Relaxed point defects in Hf5CN4 (R-3m)

Each is one defect in a periodic cell, named by the atoms that it adds and removes. Nearby atoms may have rearranged, and its site needn't be the most stable one. Unless it was free, the lattice is the bulk crystal's, which may come from another functional.

Ga in place of one Hf atom (C9GaHf44N36), relaxed in r2SCAN:
90
Lattice="4.8312 8.3678 0 -9.6623 0 0 0 -1.8595 13.1123" pbc="T T T"
Hf -4.831 2.796 0.01
Hf -1.602 2.786 -0.001
Hf 1.602 2.786 -0.001
Hf -6.435 5.576 0.002
Hf -3.227 5.576 0.002
N -4.831 0.922 1.302
N -8.103 0.959 1.347
N -1.559 0.959 1.347
N -6.45 3.717 1.315
N -3.212 3.717 1.315
N 0 3.665 1.344
N -4.831 6.515 1.32
N -1.606 6.509 1.306
N 1.606 6.509 1.306
Hf -6.434 1.857 2.586
Hf -3.229 1.857 2.586
Hf -4.831 4.642 2.599
Hf -1.611 4.65 2.585
Hf 1.611 4.65 2.585
Hf -3.216 7.439 2.587
Hf 0 7.444 2.59
Hf 3.216 7.439 2.587
Ga 0 1.859 2.679
N 0 0.042 3.833
N -1.57 2.767 3.831
N 1.57 2.767 3.831
N -6.448 0 3.87
N -3.215 0 3.87
N -4.831 2.797 3.883
N -3.225 5.576 3.88
N 0 5.574 3.867
N 3.225 5.576 3.88
Hf -8.051 0.929 5.256
Hf -4.831 0.931 5.251
Hf -1.611 0.929 5.256
Hf -6.426 3.726 5.27
Hf -3.237 3.726 5.27
Hf 0 3.721 5.261
Hf -4.831 6.49 5.27
Hf -1.612 6.505 5.256
Hf 1.612 6.505 5.256
C 0 1.859 6.544
C -8.055 -0.928 6.55
C -4.831 -0.93 6.554
C -1.607 -0.928 6.55
C -6.444 1.861 6.554
C -3.218 1.861 6.554
C -4.831 4.648 6.558
C -1.611 4.646 6.551
C 1.611 4.646 6.551
Hf -6.441 0.001 7.847
Hf -3.221 0.001 7.847
Hf -1.607 2.789 7.847
Hf 1.607 2.789 7.847
Hf 0 5.58 7.841
Hf 0 0.004 7.851
Hf -4.831 2.785 7.852
Hf -3.217 5.58 7.853
Hf 3.217 5.58 7.853
N -8.047 0.928 9.232
N -4.831 0.931 9.236
N -1.615 0.928 9.232
N -6.438 3.719 9.239
N -3.225 3.719 9.239
N 0 3.72 9.235
N -4.831 6.506 9.238
N -1.612 6.509 9.241
N 1.612 6.509 9.241
Hf -8.063 -0.924 10.529
Hf -4.831 -0.925 10.515
Hf -1.6 -0.924 10.529
Hf -6.45 1.858 10.528
Hf -3.212 1.858 10.528
Hf 0 1.851 10.528
Hf -1.614 4.644 10.522
Hf 1.614 4.644 10.522
Hf -4.831 4.658 10.536
N -6.436 -0.006 11.804
N -3.226 -0.006 11.804
N 0 0.001 11.812
N -4.831 2.786 11.795
N -1.607 2.795 11.808
N 1.607 2.795 11.808
N -3.212 5.581 11.805
N 0 5.583 11.791
N 3.212 5.581 11.805
Hf 0 -1.852 13.108
Hf 0 3.744 13.094
Hf -1.59 6.496 13.096
Hf 1.59 6.496 13.096
